Relaxed crystal structures

KIO3 (Cm), relaxed in r2SCAN:
{"group": "Im", "cell": {"a": 6.383, "b": 6.27, "c": 8.89, "beta": 90.1}, "sites": [["K", "2a", 0.557, 0, 0.278], ["K", "2a", 0.5464, 0, 0.783], ["I", "2a", 0.0787, 0, 0.0281], ["I", "2a", 0.0613, 0, 0.5454], ["O", "2a", 0.1127, 0, 0.2312], ["O", "4b", 0.2511, 0.2206, -0.0197], ["O", "2a", -0.0343, 0, 0.7378], ["O", "4b", 0.2454, 0.2208, 0.5575]]}

KIO3 (Pc), relaxed in r2SCAN:
{"group": "Pn", "cell": {"a": 6.339, "b": 6.275, "c": 8.948, "beta": 90.16}, "sites": [["K", "2a", 0.04, -0.2376, 0.272], ["K", "2a", 0.5422, 0.2869, 0.272], ["I", "2a", 0.0627, 0.237, 0.0231], ["I", "2a", 0.5494, -0.2371, 0.0362], ["O", "2a", 0.0846, 0.236, 0.2258], ["O", "2a", 0.2734, 0.4236, -0.0199], ["O", "2a", 0.1946, -0.0135, -0.0166], ["O", "2a", 0.4649, -0.2606, 0.2295], ["O", "2a", 0.687, 0.0166, 0.0448], ["O", "2a", 0.7744, -0.417, 0.0424]]}

K2Ge(IO3)6 (P3), relaxed in r2SCAN:
{"group": "P3", "cell": {"a": 9.967, "c": 5.473}, "sites": [["Ge", "1a", 0, 0, 0.091], ["K", "1b", "1/3", "2/3", -0.02], ["K", "1c", "2/3", "1/3", 0.4765], ["I", "3d", 0.3432, 0.048, -0.0571], ["I", "3d", -0.3204, -0.0439, 0.4248], ["O", "3d", 0.1293, -0.0375, -0.1136], ["O", "3d", 0.3671, -0.083, -0.2491], ["O", "3d", 0.4097, 0.2128, -0.2567], ["O", "3d", -0.1182, 0.0574, 0.2954], ["O", "3d", -0.3854, 0.0695, 0.2664], ["O", "3d", -0.4092, -0.2181, 0.246]]}

K2GeO3 (Cmc21), relaxed in PBEsol:
{"group": "Cmc2_1", "cell": {"a": 11.859, "b": 6.824, "c": 5.328}, "sites": [["K", "8b", 0.1619, 0.3367, -0.01], ["Ge", "4a", 0, 0.1509, 0.5238], ["O", "8b", 0.1252, 0.2776, 0.4791], ["O", "4a", 0, 0.0808, 0.8576]]}

KIO3 (P63), relaxed in r2SCAN:
{"group": "P6_3", "cell": {"a": 6.391, "c": 6.766}, "sites": [["K", "2a", 0, 0, 0.123], ["I", "2b", "1/3", "2/3", -0.0205], ["O", "6c", 0.2293, 0.3771, -0.1353]]}

KIO3 (P1), relaxed in r2SCAN:
{"group": "P1", "cell": {"a": 6.326, "b": 6.324, "c": 8.919, "alpha": 90.14, "beta": 90.14, "gamma": 89.89}, "sites": [["K", "1a", -0.015, 0.025, 0.28], ["K", "1a", 0.5021, 0.5315, 0.2771], ["K", "1a", -0.0085, -0.0353, 0.7801], ["K", "1a", 0.4901, 0.472, 0.7789], ["I", "1a", 0.0085, 0.5139, 0.042], ["I", "1a", 0.4734, 0.0161, 0.0385], ["I", "1a", 0.518, 0.0085, 0.5295], ["I", "1a", 0.0052, 0.4892, 0.5481], ["O", "1a", 0.0646, 0.4648, 0.2387], ["O", "1a", 0.2422, 0.664, -0.0093], ["O", "1a", -0.1789, 0.7307, 0.0622], ["O", "1a", 0.417, -0.0306, 0.2352], ["O", "1a", 0.2389, 0.1652, -0.0132], ["O", "1a", 0.661, 0.2318, 0.0574], ["O", "1a", 0.5482, 0.0131, 0.7323], ["O", "1a", 0.7252, -0.1805, 0.4844], ["O", "1a", 0.6539, 0.2533, 0.4853], ["O", "1a", -0.0865, 0.5144, 0.7402], ["O", "1a", 0.1473, 0.2399, 0.5615], ["O", "1a", 0.227, 0.6712, 0.5572]]}

KIO3 (P1), relaxed in r2SCAN:
{"group": "P1", "cell": {"a": 6.325, "b": 6.349, "c": 17.808, "alpha": 90.09, "beta": 90.12, "gamma": 89.92}, "sites": [["K", "1a", -0.015, 0.025, 0.14], ["K", "1a", 0.5034, 0.5315, 0.1384], ["K", "1a", -0.0084, -0.0384, 0.3898], ["K", "1a", 0.4885, 0.4676, 0.3891], ["K", "1a", -0.0167, 0.0276, 0.6381], ["K", "1a", 0.4986, 0.5279, 0.6382], ["K", "1a", -0.0001, -0.0364, 0.8883], ["K", "1a", 0.4849, 0.4642, 0.8887], ["I", "1a", 0.0101, 0.5126, 0.021], ["I", "1a", 0.4767, 0.0147, 0.0198], ["I", "1a", 0.5178, 0.0078, 0.2648], ["I", "1a", 0.0044, 0.4882, 0.2741], ["I", "1a", 0.007, 0.5118, 0.5205], ["I", "1a", 0.4717, 0.0121, 0.5199], ["I", "1a", -0.0247, 0.4789, 0.7705], ["I", "1a", 0.5088, -0.0209, 0.7704], ["O", "1a", 0.0692, 0.4592, 0.119], ["O", "1a", 0.243, 0.663, -0.005], ["O", "1a", -0.1773, 0.7273, 0.0332], ["O", "1a", 0.4146, -0.0328, 0.1179], ["O", "1a", 0.2444, 0.1645, -0.0077], ["O", "1a", 0.6648, 0.2285, 0.0311], ["O", "1a", 0.548, 0.0134, 0.3664], ["O", "1a", 0.7251, -0.1803, 0.2424], ["O", "1a", 0.6534, 0.2518, 0.2424], ["O", "1a", -0.0898, 0.5144, 0.37], ["O", "1a", 0.1471, 0.2405, 0.2819], ["O", "1a", 0.2256, 0.6702, 0.2788], ["O", "1a", 0.0671, 0.4649, 0.6188], ["O", "1a", 0.2397, 0.6615, 0.4939], ["O", "1a", -0.1812, 0.7267, 0.531], ["O", "1a", 0.4156, -0.0379, 0.6182], ["O", "1a", 0.2371, 0.1614, 0.4946], ["O", "1a", 0.6594, 0.2269, 0.5305], ["O", "1a", -0.0852, 0.5297, 0.8686], ["O", "1a", 0.7428, 0.3286, 0.7436], ["O", "1a", 0.1633, 0.2645, 0.7823], ["O", "1a", 0.5711, 0.0297, 0.8684], ["O", "1a", 0.7411, -0.1715, 0.7434], ["O", "1a", 0.3211, 0.7652, 0.7823]]}
